Relaxed structures from a DFT study of these cases:
- the reaction N-H* + IMe → N* and (IMe·H)* (IMe = 1,3-dimethylimidazol-2-ylidene) on amorphous Si3N4 with 4.3 NH2 and 4.3 NH per nm²
- 1,3-dimethylimidazol-2-ylidene adsorbed on amorphous Si3N4 with 4.3 NH2 and 4.3 NH per nm²

They can include metastable forms and reference structures, such as a clean host or a free molecule. Learned potentials proposed many of the starting structures, and made any amorphous part.

A slab (C5H36N48Si31), relaxed in r2SCAN+rVV10 with the first 39 atoms held:
120
Lattice="10.7284 0 0 0.5929 10.8538 0 0 0 30" pbc="T T F"
H 2.188 4.547 6
H 5.754 2.33 6.18
H 10.494 4.26 6.169
H 3.997 7.335 6.398
H 6.981 8.052 6.418
H 3.483 2.948 6.589
H 6.258 10.457 6.727
H 5.228 4.858 6.786
Si 1.007 4.578 6.898
H 1.956 8.568 7.009
H 10.335 1.802 7.178
N 3.734 6.919 7.282
Si 5.192 1.868 7.478
N 3.711 2.662 7.536
N 8.811 6.255 7.483
H 2.967 10.382 7.474
N 5.474 0.144 7.553
H 8.732 0.884 7.606
H 11.187 8.916 7.608
N 0.959 6.191 7.706
Si 7.428 7.49 7.714
N 8.138 0.096 7.828
Si 4.791 5.75 7.882
Si 2.231 7.385 7.867
N 10.335 8.554 8.019
N 1.193 3.546 8.276
Si 10.277 6.88 8.401
N 3.258 10.443 8.433
Si 10.619 2.415 8.501
N 6.178 6.616 8.522
Si 6.696 0.455 8.708
N 6.376 2.136 8.84
Si 2.89 3.427 8.774
Si 9.291 9.658 8.783
Si 8.696 4.95 8.914
N 7.897 8.588 8.904
N 9.094 3.269 8.985
N 3.942 4.813 9.137
N 2.371 7.853 9.543
Si 2.259 0.796 9.613
N 0.539 1.135 9.556
Si 3.485 9.261 9.634
Si 7.499 3.03 9.836
N 9.796 5.967 9.782
N 7.274 4.74 9.888
N 3.075 2.261 9.998
N 4.981 8.638 10.022
Si 6.643 8.915 10.042
Si 6.428 6.202 10.219
N 7.1 10.531 10.34
N 9.644 10.525 10.315
Si 3.924 5.091 10.825
N 3.414 10.562 10.811
Si 10.527 0.268 10.896
Si 1.965 7.061 11.106
N 7.035 7.593 11.103
N 5.013 6.28 11.244
N 2.299 5.336 11.288
Si 10.013 5.749 11.439
N 7.797 2.462 11.456
Si 8.421 10.342 11.509
Si 3.65 2.45 11.624
N 4.636 3.788 11.6
Si 4.723 7.937 11.631
N 0.957 9.677 11.612
N 10.505 4.118 11.802
N 11.103 7.045 11.76
N 3.042 7.983 12.147
N 4.733 1.271 12.253
N 10.495 1.359 12.264
Si 9.437 2.763 12.273
Si 4.372 10.707 12.259
Si 1.424 4.238 12.368
Si 10.626 8.57 12.416
N 8.949 8.864 12.369
Si 6.456 1.777 12.534
H 5.112 4.001 12.474
N 8.694 6.011 12.495
N 2.215 2.701 12.582
Si 7.903 7.511 12.574
N 5.27 9.285 12.605
Si 2.14 9.35 12.829
N 7.384 0.394 12.895
H 8.586 5.34 13.245
Si 1.274 1.386 13.252
N 2.934 10.813 13.325
H 5.606 9.163 13.551
H 7.724 10.659 13.684
N 6.223 2.916 13.801
N 9.078 3.182 13.926
N 0.865 8.78 13.869
N 1.301 4.837 14.006
H 0.9 5.767 14.065
N 7.114 7.546 14.085
H 7.064 3.339 14.179
H 9.857 3.699 14.324
H 8.904 2.379 14.521
H 5.561 2.66 14.518
H 2.185 4.847 14.501
H 6.697 6.721 14.484
H 0.988 8.066 14.573
H 7.029 8.367 14.682
N 0.843 1.651 14.905
H 9.194 9.302 15.129
H 0.79 2.618 15.201
H 10.099 10.821 15.218
H 1.424 1.127 15.543
H 4.445 10.487 15.576
H 3.816 1.39 15.685
C 9.454 10.137 15.771
C 6.988 10.387 15.778
C 4.142 0.479 16.193
N 8.224 10.797 16.175
N 5.581 0.465 16.35
H 9.99 9.769 16.648
C 7.591 1.083 16.949
C 6.282 1.415 17.066
H 3.651 0.412 17.166
H 8.479 1.552 17.338
H 5.803 2.231 17.581

A slab (C5H36N48Si31), relaxed in r2SCAN+rVV10 with the first 39 atoms held:
120
Lattice="10.7284 0 0 0.5929 10.8538 0 0 0 30" pbc="T T F"
H 2.188 4.547 6
H 5.754 2.33 6.18
H 10.494 4.26 6.169
H 3.997 7.335 6.398
H 6.981 8.052 6.418
H 3.483 2.948 6.589
H 6.258 10.457 6.727
H 5.228 4.858 6.786
Si 1.007 4.578 6.898
H 1.956 8.568 7.009
H 10.335 1.802 7.178
N 3.734 6.919 7.282
Si 5.192 1.868 7.478
N 3.711 2.662 7.536
N 8.811 6.255 7.483
H 2.967 10.382 7.474
N 5.474 0.144 7.553
H 8.732 0.884 7.606
H 11.187 8.916 7.608
N 0.959 6.191 7.706
Si 7.428 7.49 7.714
N 8.138 0.096 7.828
Si 4.791 5.75 7.882
Si 2.231 7.385 7.867
N 10.335 8.554 8.019
N 1.193 3.546 8.276
Si 10.277 6.88 8.401
N 3.258 10.443 8.433
Si 10.619 2.415 8.501
N 6.178 6.616 8.522
Si 6.696 0.455 8.708
N 6.376 2.136 8.84
Si 2.89 3.427 8.774
Si 9.291 9.658 8.783
Si 8.696 4.95 8.914
N 7.897 8.588 8.904
N 9.094 3.269 8.985
N 3.942 4.813 9.137
N 2.371 7.853 9.543
Si 2.257 0.795 9.613
N 0.536 1.137 9.562
Si 3.486 9.259 9.632
Si 7.498 3.031 9.835
N 9.804 5.958 9.786
N 7.271 4.739 9.884
N 3.071 2.26 9.997
N 4.981 8.637 10.024
Si 6.644 8.912 10.043
Si 6.429 6.201 10.22
N 7.096 10.53 10.34
N 9.638 10.526 10.316
Si 3.917 5.101 10.822
N 3.415 10.56 10.807
Si 10.519 0.268 10.896
Si 1.961 7.068 11.104
N 7.044 7.589 11.099
N 5.014 6.283 11.246
N 2.29 5.347 11.269
N 7.793 2.464 11.456
Si 10.024 5.741 11.45
Si 8.414 10.344 11.511
Si 3.648 2.452 11.62
N 4.627 3.793 11.592
Si 4.715 7.939 11.633
N 0.955 9.68 11.609
N 10.525 4.114 11.843
N 11.103 7.051 11.764
N 3.037 7.991 12.144
N 4.733 1.273 12.243
N 10.476 1.351 12.274
Si 9.429 2.775 12.28
Si 4.373 10.709 12.251
Si 1.465 4.266 12.398
Si 10.623 8.574 12.418
N 8.946 8.87 12.375
Si 6.447 1.784 12.53
H 5.09 4.021 12.467
N 8.69 6.001 12.488
N 2.22 2.695 12.585
Si 7.908 7.505 12.572
N 5.271 9.285 12.605
Si 2.14 9.361 12.826
N 7.373 0.399 12.897
Si 1.266 1.397 13.218
H 8.647 5.366 13.278
N 2.937 10.827 13.313
H 5.59 9.171 13.558
H 7.676 10.651 13.665
N 6.192 2.9 13.803
N 9.004 3.172 13.923
N 0.861 8.803 13.872
N 1.612 4.979 13.961
H 1.277 5.926 14.064
N 7.14 7.534 14.095
H 6.937 3.472 14.169
H 8.557 2.406 14.419
H 5.392 2.811 14.406
H 9.849 3.398 14.438
H 6.615 6.745 14.436
H 0.981 8.102 14.589
H 1.33 4.404 14.744
H 7.001 8.369 14.661
N 0.79 1.83 14.836
H 9.791 10.556 14.848
H 10.74 1.284 15.183
H 3.851 1.335 15.446
H 1.549 1.735 15.499
H 9.149 9.047 15.478
C 9.386 10.075 15.739
H 4.374 10.444 15.653
C 6.931 10.355 15.764
C 4.108 0.514 16.12
N 8.171 10.737 16.176
N 5.54 0.454 16.322
H 10.128 10.089 16.538
C 7.555 1.032 16.94
C 6.253 1.395 17.037
H 3.597 0.647 17.075
H 8.444 1.478 17.354
H 5.786 2.22 17.547

A slab (C5H36N48Si31), relaxed in r2SCAN+rVV10 with the first 39 atoms held:
120
Lattice="10.7284 0 0 0.5929 10.8538 0 0 0 30" pbc="T T F"
H 2.188 4.547 6
H 5.754 2.33 6.18
H 10.494 4.26 6.169
H 3.997 7.335 6.398
H 6.981 8.052 6.418
H 3.483 2.948 6.589
H 6.258 10.457 6.727
H 5.228 4.858 6.786
Si 1.007 4.578 6.898
H 1.956 8.568 7.009
H 10.335 1.802 7.178
N 3.734 6.919 7.282
Si 5.192 1.868 7.478
N 3.711 2.662 7.536
N 8.811 6.255 7.483
H 2.967 10.382 7.474
N 5.474 0.144 7.553
H 8.732 0.884 7.606
H 11.187 8.916 7.608
N 0.959 6.191 7.706
Si 7.428 7.49 7.714
N 8.138 0.096 7.828
Si 4.791 5.75 7.882
Si 2.231 7.385 7.867
N 10.335 8.554 8.019
N 1.193 3.546 8.276
Si 10.277 6.88 8.401
N 3.258 10.443 8.433
Si 10.619 2.415 8.501
N 6.178 6.616 8.522
Si 6.696 0.455 8.708
N 6.376 2.136 8.84
Si 2.89 3.427 8.774
Si 9.291 9.658 8.783
Si 8.696 4.95 8.914
N 7.897 8.588 8.904
N 9.094 3.269 8.985
N 3.942 4.813 9.137
N 2.371 7.853 9.543
Si 2.249 0.802 9.607
N 0.534 1.137 9.581
Si 3.461 9.273 9.652
Si 7.489 3.033 9.834
N 9.789 5.98 9.786
N 7.279 4.751 9.904
N 3.072 2.268 9.995
N 4.974 8.657 9.992
Si 6.626 8.938 10.011
Si 6.409 6.206 10.216
N 7.128 10.537 10.339
N 9.702 10.471 10.313
Si 3.911 5.088 10.819
N 3.38 10.58 10.811
Si 10.578 0.201 10.948
Si 1.989 7.103 11.116
N 4.999 6.276 11.22
N 6.938 7.646 11.154
N 2.303 5.354 11.306
N 7.754 2.443 11.446
Si 10.045 5.76 11.442
Si 8.463 10.291 11.483
Si 3.635 2.44 11.618
N 4.634 3.779 11.604
Si 4.771 7.955 11.62
N 10.499 4.102 11.758
N 0.406 7.049 11.767
N 1.029 9.68 11.783
N 3.082 8.002 12.137
N 4.696 1.236 12.226
Si 9.405 2.778 12.233
N 10.441 1.357 12.274
N 8.982 8.827 12.311
Si 4.269 10.7 12.289
Si 1.417 4.254 12.368
Si 10.664 8.57 12.444
Si 6.408 1.718 12.507
H 5.059 4.046 12.48
N 8.755 6.048 12.531
N 2.205 2.705 12.581
Si 7.919 7.512 12.555
N 5.204 9.294 12.695
N 7.271 0.274 12.849
H 6.166 9.612 12.784
H 8.477 5.263 13.113
Si 1.228 1.406 13.214
Si 2.235 9.2 13.214
N 2.297 0.008 13.373
H 3.454 6.211 13.548
N 8.94 3.28 13.837
H 8.161 10.838 13.767
N 6.203 2.707 13.903
N 1.371 4.942 13.962
H 0.85 5.807 14.035
H 5.173 6.121 14.032
N 7.045 7.478 14.039
N 0.729 8.714 13.989
H 6.761 3.531 14.069
H 5.274 2.766 14.286
H 6.383 8.205 14.272
H 8.421 2.599 14.378
H 9.775 3.511 14.364
C 4.14 6.168 14.378
H 1.056 4.283 14.663
H 0.74 8.005 14.71
N 0.699 1.953 14.783
H 7.6 7.225 14.845
C 3.311 8.515 14.921
H 3.887 5.3 14.985
H 10.631 1.459 15.163
N 3.977 7.36 15.2
H 1.426 1.997 15.484
H 2.872 0.463 15.922
H 1.869 10.564 15.874
N 3.445 9.234 16.071
C 2.847 10.523 16.339
C 4.542 7.39 16.454
H 5.114 6.562 16.833
C 4.206 8.575 17.008
H 2.752 10.637 17.419
H 4.42 8.998 17.973

A slab (C5H36N48Si31), relaxed in r2SCAN+rVV10 with the first 39 atoms held:
120
Lattice="10.7284 0 0 0.5929 10.8538 0 0 0 30" pbc="T T F"
H 2.188 4.547 6
H 5.754 2.33 6.18
H 10.494 4.26 6.169
H 3.997 7.335 6.398
H 6.981 8.052 6.418
H 3.483 2.948 6.589
H 6.258 10.457 6.727
H 5.228 4.858 6.786
Si 1.007 4.578 6.898
H 1.956 8.568 7.009
H 10.335 1.802 7.178
N 3.734 6.919 7.282
Si 5.192 1.868 7.478
N 3.711 2.662 7.536
N 8.811 6.255 7.483
H 2.967 10.382 7.474
N 5.474 0.144 7.553
H 8.732 0.884 7.606
H 11.187 8.916 7.608
N 0.959 6.191 7.706
Si 7.428 7.49 7.714
N 8.138 0.096 7.828
Si 4.791 5.75 7.882
Si 2.231 7.385 7.867
N 10.335 8.554 8.019
N 1.193 3.546 8.276
Si 10.277 6.88 8.401
N 3.258 10.443 8.433
Si 10.619 2.415 8.501
N 6.178 6.616 8.522
Si 6.696 0.455 8.708
N 6.376 2.136 8.84
Si 2.89 3.427 8.774
Si 9.291 9.658 8.783
Si 8.696 4.95 8.914
N 7.897 8.588 8.904
N 9.094 3.269 8.985
N 3.942 4.813 9.137
N 2.371 7.853 9.543
Si 2.262 0.795 9.616
N 0.541 1.138 9.56
Si 3.486 9.26 9.629
Si 7.494 3.03 9.839
N 9.801 5.963 9.786
N 7.274 4.741 9.891
N 3.075 2.263 10
N 4.98 8.626 10
Si 6.639 8.917 10.039
Si 6.426 6.201 10.216
N 7.103 10.53 10.342
N 9.646 10.525 10.311
Si 3.922 5.095 10.824
N 3.423 10.557 10.808
Si 10.525 0.271 10.895
Si 1.966 7.065 11.103
N 7.037 7.59 11.099
N 5.014 6.282 11.247
N 2.298 5.344 11.277
Si 10.035 5.739 11.446
N 7.78 2.467 11.462
Si 8.426 10.339 11.505
Si 3.657 2.447 11.623
N 4.639 3.792 11.602
Si 4.708 7.943 11.616
N 0.965 9.685 11.61
N 10.528 4.105 11.805
N 11.112 7.049 11.761
N 3.037 7.991 12.143
N 4.743 1.263 12.23
N 10.481 1.359 12.266
Si 9.425 2.777 12.271
Si 4.38 10.705 12.26
Si 1.454 4.256 12.385
Si 10.641 8.575 12.417
N 8.968 8.866 12.362
H 5.084 4.027 12.482
N 8.728 6.02 12.514
Si 7.931 7.512 12.539
Si 6.452 1.778 12.556
N 2.229 2.701 12.591
N 5.258 9.277 12.59
Si 2.148 9.368 12.832
N 7.387 0.387 12.89
Si 1.267 1.399 13.222
H 8.569 5.306 13.221
N 2.943 10.834 13.317
H 5.764 9.102 13.452
H 7.892 10.69 13.731
N 6.156 2.785 13.899
N 8.999 3.234 13.886
N 0.866 8.805 13.875
N 1.524 4.965 13.965
N 7.06 7.659 14.027
H 1.036 5.846 14.063
H 6.682 3.543 14.315
H 8.401 2.592 14.392
H 5.27 2.665 14.365
H 9.844 3.366 14.432
H 6.626 6.802 14.353
H 0.996 8.099 14.586
H 1.256 4.329 14.707
N 0.771 1.819 14.833
H 3.978 6.664 14.8
H 7.604 8.041 14.79
H 4.169 4.915 14.966
H 10.698 1.28 15.142
H 1.515 1.67 15.505
C 4.138 5.852 15.514
C 6.478 5.216 16.017
H 3.304 5.825 16.216
N 5.396 6.02 16.222
H 9.439 5.985 16.269
H 8.825 4.333 16.447
N 7.421 5.794 16.813
C 8.793 5.335 16.865
C 5.657 7.056 17.094
H 4.921 7.794 17.365
C 6.951 6.914 17.473
H 9.147 5.321 17.896
H 7.556 7.495 18.149

A slab (C5H36N48Si31), relaxed in r2SCAN+rVV10 with the first 39 atoms held:
120
Lattice="10.7284 0 0 0.5929 10.8538 0 0 0 30" pbc="T T F"
H 2.188 4.547 6
H 5.754 2.33 6.18
H 10.494 4.26 6.169
H 3.997 7.335 6.398
H 6.981 8.052 6.418
H 3.483 2.948 6.589
H 6.258 10.457 6.727
H 5.228 4.858 6.786
Si 1.007 4.578 6.898
H 1.956 8.568 7.009
H 10.335 1.802 7.178
N 3.734 6.919 7.282
Si 5.192 1.868 7.478
N 3.711 2.662 7.536
N 8.811 6.255 7.483
H 2.967 10.382 7.474
N 5.474 0.144 7.553
H 8.732 0.884 7.606
H 11.187 8.916 7.608
N 0.959 6.191 7.706
Si 7.428 7.49 7.714
N 8.138 0.096 7.828
Si 4.791 5.75 7.882
Si 2.231 7.385 7.867
N 10.335 8.554 8.019
N 1.193 3.546 8.276
Si 10.277 6.88 8.401
N 3.258 10.443 8.433
Si 10.619 2.415 8.501
N 6.178 6.616 8.522
Si 6.696 0.455 8.708
N 6.376 2.136 8.84
Si 2.89 3.427 8.774
Si 9.291 9.658 8.783
Si 8.696 4.95 8.914
N 7.897 8.588 8.904
N 9.094 3.269 8.985
N 3.942 4.813 9.137
N 2.371 7.853 9.543
Si 2.248 0.802 9.609
N 0.534 1.137 9.583
Si 3.46 9.274 9.653
Si 7.492 3.031 9.836
N 9.784 5.986 9.783
N 7.281 4.751 9.909
N 3.075 2.266 9.993
N 4.972 8.657 9.99
Si 6.624 8.938 10.009
Si 6.407 6.205 10.214
N 7.128 10.536 10.341
N 9.704 10.469 10.315
Si 3.915 5.079 10.823
N 3.38 10.581 10.815
Si 10.58 0.201 10.953
Si 1.99 7.096 11.115
N 4.998 6.275 11.217
N 6.933 7.647 11.153
N 2.304 5.343 11.312
N 7.766 2.442 11.449
Si 10.038 5.765 11.433
Si 8.464 10.286 11.483
Si 3.636 2.437 11.619
N 4.633 3.773 11.604
Si 4.771 7.954 11.617
N 10.488 4.107 11.73
N 0.405 7.044 11.763
N 1.03 9.678 11.789
N 3.082 7.992 12.14
N 4.701 1.236 12.235
Si 9.418 2.771 12.231
N 10.446 1.357 12.28
Si 1.395 4.224 12.345
N 8.985 8.821 12.31
Si 4.272 10.698 12.293
Si 10.666 8.565 12.445
Si 6.417 1.714 12.507
H 5.106 3.991 12.474
N 8.757 6.053 12.536
N 2.196 2.694 12.572
Si 7.914 7.516 12.553
N 5.204 9.29 12.694
H 6.166 9.608 12.788
N 7.263 0.258 12.852
H 8.374 5.257 13.032
Si 1.23 1.379 13.246
Si 2.236 9.189 13.221
N 2.9 10.846 13.386
H 3.365 6.146 13.552
H 7.647 0.031 13.757
N 6.221 2.788 13.827
N 9.023 3.284 13.857
H 5.112 6.14 13.899
N 1.149 4.827 13.973
H 0.872 5.802 14.01
N 7.026 7.471 14.03
N 0.733 8.692 13.985
H 6.994 3.345 14.163
H 9.755 3.892 14.217
C 4.112 6.136 14.332
H 6.363 8.201 14.252
H 8.826 2.549 14.525
H 5.481 2.624 14.488
H 1.921 4.683 14.607
H 0.722 8.004 14.726
H 7.584 7.24 14.841
N 0.747 1.738 14.872
H 0.18 2.57 14.939
C 3.301 8.478 14.924
H 4.001 5.247 14.956
N 3.949 7.305 15.184
H 1.549 1.886 15.472
H 1.899 10.565 15.885
H 2.927 0.398 16.021
N 3.437 9.169 16.087
C 4.508 7.303 16.442
C 2.859 10.463 16.38
H 5.071 6.463 16.808
C 4.183 8.481 17.015
H 2.729 10.542 17.459
H 4.396 8.883 17.99

A slab (C5H36N48Si31), relaxed in r2SCAN+rVV10 with the first 39 atoms held:
120
Lattice="10.7284 0 0 0.5929 10.8538 0 0 0 30" pbc="T T F"
H 2.188 4.547 6
H 5.754 2.33 6.18
H 10.494 4.26 6.169
H 3.997 7.335 6.398
H 6.981 8.052 6.418
H 3.483 2.948 6.589
H 6.258 10.457 6.727
H 5.228 4.858 6.786
Si 1.007 4.578 6.898
H 1.956 8.568 7.009
H 10.335 1.802 7.178
N 3.734 6.919 7.282
Si 5.192 1.868 7.478
N 3.711 2.662 7.536
N 8.811 6.255 7.483
H 2.967 10.382 7.474
N 5.474 0.144 7.553
H 8.732 0.884 7.606
H 11.187 8.916 7.608
N 0.959 6.191 7.706
Si 7.428 7.49 7.714
N 8.138 0.096 7.828
Si 4.791 5.75 7.882
Si 2.231 7.385 7.867
N 10.335 8.554 8.019
N 1.193 3.546 8.276
Si 10.277 6.88 8.401
N 3.258 10.443 8.433
Si 10.619 2.415 8.501
N 6.178 6.616 8.522
Si 6.696 0.455 8.708
N 6.376 2.136 8.84
Si 2.89 3.427 8.774
Si 9.291 9.658 8.783
Si 8.696 4.95 8.914
N 7.897 8.588 8.904
N 9.094 3.269 8.985
N 3.942 4.813 9.137
N 2.371 7.853 9.543
Si 2.259 0.797 9.611
N 0.539 1.137 9.557
Si 3.484 9.261 9.634
Si 7.496 3.03 9.836
N 9.802 5.963 9.786
N 7.274 4.741 9.894
N 3.072 2.265 10.002
N 4.982 8.647 10.033
Si 6.645 8.912 10.041
Si 6.42 6.201 10.218
N 7.101 10.53 10.344
N 9.644 10.527 10.311
Si 3.914 5.098 10.82
N 3.413 10.564 10.805
Si 10.526 0.264 10.893
Si 1.969 7.07 11.111
N 7.027 7.589 11.101
N 5.002 6.283 11.236
N 2.293 5.342 11.28
Si 10.034 5.749 11.448
N 7.786 2.455 11.454
Si 8.424 10.334 11.507
Si 3.654 2.447 11.623
N 4.636 3.792 11.598
Si 4.721 7.941 11.642
N 0.961 9.678 11.61
N 10.521 4.107 11.806
N 0.385 7.053 11.764
N 4.74 1.262 12.23
N 3.04 7.991 12.157
Si 4.383 10.693 12.242
N 10.486 1.357 12.263
Si 9.43 2.77 12.263
N 8.945 8.854 12.344
Si 1.448 4.255 12.387
Si 10.622 8.576 12.419
Si 6.45 1.763 12.538
H 5.081 4.065 12.464
N 8.746 6.034 12.53
N 2.23 2.699 12.599
Si 7.891 7.501 12.566
N 5.284 9.272 12.635
Si 2.138 9.362 12.841
N 7.397 0.391 12.9
Si 1.27 1.389 13.22
H 8.526 5.273 13.164
N 2.95 10.826 13.313
H 5.261 9.145 13.662
H 7.81 10.646 13.695
N 6.203 2.792 13.892
N 8.99 3.213 13.888
N 0.845 8.82 13.875
N 1.503 4.954 13.972
N 7.026 7.389 14.039
H 6.835 3.546 14.115
H 0.961 5.803 14.082
H 5.27 2.924 14.246
H 8.501 2.487 14.4
H 9.827 3.435 14.417
H 6.554 8.145 14.528
H 0.943 8.159 14.631
H 1.274 4.299 14.711
H 7.456 6.773 14.715
N 0.765 1.795 14.833
H 4.864 6.639 14.937
H 3.1 6.508 14.951
H 10.694 1.247 15.131
H 3.842 1.23 15.33
H 1.503 1.643 15.51
C 3.973 6.769 15.549
C 4.854 9.086 15.64
H 5.419 0.519 15.692
N 3.923 8.156 15.981
C 4.409 0.656 16.069
N 4.397 10.209 16.254
H 4.025 6.109 16.418
C 2.921 8.682 16.772
C 3.221 9.993 16.941
H 4.445 1.197 17.015
H 2.102 8.092 17.146
H 2.708 10.766 17.487

A slab (H28N46Si31), relaxed in r2SCAN+rVV10 with the first 39 atoms held:
105
Lattice="10.7284 0 0 0.5929 10.8538 0 0 0 30" pbc="T T F"
H 2.188 4.547 6
H 5.754 2.33 6.18
H 10.494 4.26 6.169
H 3.997 7.335 6.398
H 6.981 8.052 6.418
H 3.483 2.948 6.589
H 6.258 10.457 6.727
H 5.228 4.858 6.786
Si 1.007 4.578 6.898
H 1.956 8.568 7.009
H 10.335 1.802 7.178
N 3.734 6.919 7.282
Si 5.192 1.868 7.478
N 3.711 2.662 7.536
N 8.811 6.255 7.483
H 2.967 10.382 7.474
N 5.474 0.144 7.553
H 8.732 0.884 7.606
H 11.187 8.916 7.608
N 0.959 6.191 7.706
Si 7.428 7.49 7.714
N 8.138 0.096 7.828
Si 4.791 5.75 7.882
Si 2.231 7.385 7.867
N 10.335 8.554 8.019
N 1.193 3.546 8.276
Si 10.277 6.88 8.401
N 3.258 10.443 8.433
Si 10.619 2.415 8.501
N 6.178 6.616 8.522
Si 6.696 0.455 8.708
N 6.376 2.136 8.84
Si 2.89 3.427 8.774
Si 9.291 9.658 8.783
Si 8.696 4.95 8.914
N 7.897 8.588 8.904
N 9.094 3.269 8.985
N 3.942 4.813 9.137
N 2.371 7.853 9.543
Si 2.262 0.796 9.616
N 0.54 1.135 9.557
Si 3.484 9.262 9.631
Si 7.498 3.028 9.838
N 9.796 5.968 9.782
N 7.275 4.74 9.894
N 3.08 2.26 9.997
N 4.979 8.627 10.001
Si 6.638 8.918 10.04
Si 6.424 6.199 10.214
N 7.104 10.531 10.346
N 9.649 10.517 10.317
Si 3.923 5.091 10.825
N 3.424 10.561 10.811
Si 10.531 0.266 10.9
Si 1.963 7.063 11.103
N 7.038 7.588 11.097
N 5.013 6.282 11.248
N 2.299 5.338 11.283
Si 10.028 5.745 11.437
N 7.793 2.457 11.457
Si 8.427 10.335 11.51
Si 3.653 2.448 11.624
N 4.639 3.788 11.599
Si 4.701 7.943 11.615
N 0.963 9.675 11.614
N 10.51 4.113 11.789
N 11.106 7.047 11.758
N 3.034 7.985 12.145
N 4.74 1.269 12.249
N 10.499 1.358 12.265
Si 9.445 2.759 12.272
Si 4.374 10.705 12.269
Si 1.429 4.236 12.366
Si 10.636 8.57 12.425
N 8.958 8.86 12.378
Si 6.457 1.773 12.544
H 5.112 4.003 12.473
N 8.726 6.023 12.513
Si 7.916 7.509 12.543
N 2.218 2.701 12.576
N 5.262 9.277 12.586
Si 2.141 9.357 12.842
N 7.391 0.386 12.896
H 8.532 5.31 13.204
Si 1.279 1.388 13.266
N 2.941 10.816 13.327
H 5.744 9.11 13.462
H 7.91 10.689 13.737
N 6.228 2.894 13.821
N 9.086 3.191 13.923
N 0.862 8.79 13.874
N 1.303 4.842 13.997
N 7.031 7.619 14.036
H 0.963 5.795 14.057
H 7.062 3.32 14.209
H 9.854 3.743 14.297
H 6.463 6.816 14.281
H 8.973 2.385 14.529
H 5.518 2.686 14.506
H 2.165 4.78 14.527
H 0.967 8.125 14.625
H 7.605 7.86 14.834
N 0.857 1.657 14.907
H 0.752 2.613 15.215
H 1.433 1.14 15.556

A slab (H28N46Si31), relaxed in r2SCAN+rVV10 with the first 39 atoms held:
105
Lattice="10.7284 0 0 0.5929 10.8538 0 0 0 30" pbc="T T F"
H 2.188 4.547 6
H 5.754 2.33 6.18
H 10.494 4.26 6.169
H 3.997 7.335 6.398
H 6.981 8.052 6.418
H 3.483 2.948 6.589
H 6.258 10.457 6.727
H 5.228 4.858 6.786
Si 1.007 4.578 6.898
H 1.956 8.568 7.009
H 10.335 1.802 7.178
N 3.734 6.919 7.282
Si 5.192 1.868 7.478
N 3.711 2.662 7.536
N 8.811 6.255 7.483
H 2.967 10.382 7.474
N 5.474 0.144 7.553
H 8.732 0.884 7.606
H 11.187 8.916 7.608
N 0.959 6.191 7.706
Si 7.428 7.49 7.714
N 8.138 0.096 7.828
Si 4.791 5.75 7.882
Si 2.231 7.385 7.867
N 10.335 8.554 8.019
N 1.193 3.546 8.276
Si 10.277 6.88 8.401
N 3.258 10.443 8.433
Si 10.619 2.415 8.501
N 6.178 6.616 8.522
Si 6.696 0.455 8.708
N 6.376 2.136 8.84
Si 2.89 3.427 8.774
Si 9.291 9.658 8.783
Si 8.696 4.95 8.914
N 7.897 8.588 8.904
N 9.094 3.269 8.985
N 3.942 4.813 9.137
N 2.371 7.853 9.543
Si 2.257 0.798 9.612
N 0.538 1.138 9.559
Si 3.48 9.263 9.636
Si 7.498 3.028 9.839
N 9.797 5.967 9.784
N 7.275 4.74 9.894
N 3.077 2.261 9.996
N 4.98 8.651 10.038
Si 6.644 8.912 10.04
Si 6.42 6.198 10.215
N 7.102 10.528 10.346
N 9.648 10.526 10.314
Si 3.919 5.09 10.824
N 3.41 10.565 10.809
Si 10.531 0.267 10.904
Si 1.962 7.061 11.109
N 7.031 7.586 11.094
N 5.004 6.282 11.235
N 2.295 5.336 11.284
Si 10.02 5.746 11.443
N 7.793 2.454 11.457
Si 8.426 10.337 11.505
Si 3.658 2.447 11.619
N 4.642 3.787 11.595
Si 4.71 7.935 11.635
N 0.954 9.668 11.607
N 10.506 4.111 11.796
N 11.103 7.045 11.766
N 4.74 1.258 12.232
N 3.033 7.983 12.155
N 10.507 1.352 12.279
Si 9.445 2.753 12.275
Si 4.368 10.7 12.256
Si 1.426 4.236 12.37
Si 10.619 8.57 12.422
N 8.94 8.856 12.36
Si 6.455 1.768 12.54
H 5.104 4.013 12.471
N 8.72 6.022 12.522
N 2.228 2.705 12.579
Si 7.894 7.503 12.555
N 5.269 9.268 12.64
Si 2.129 9.354 12.837
N 7.405 0.394 12.896
H 8.504 5.272 13.168
Si 1.308 1.397 13.276
N 2.942 10.802 13.321
H 5.253 9.062 13.632
H 7.875 10.677 13.719
N 6.199 2.866 13.827
N 9.048 3.212 13.911
N 0.841 8.809 13.876
N 1.303 4.836 14.002
N 7.008 7.474 14.042
H 0.952 5.785 14.069
H 6.987 3.362 14.219
H 9.838 3.705 14.318
H 8.824 2.429 14.513
H 5.44 2.701 14.468
H 2.167 4.779 14.53
H 7.219 6.689 14.643
H 0.945 8.136 14.622
H 6.996 8.314 14.6
N 1.019 1.764 14.918
H 0.763 2.706 15.171
H 0.561 1.075 15.495
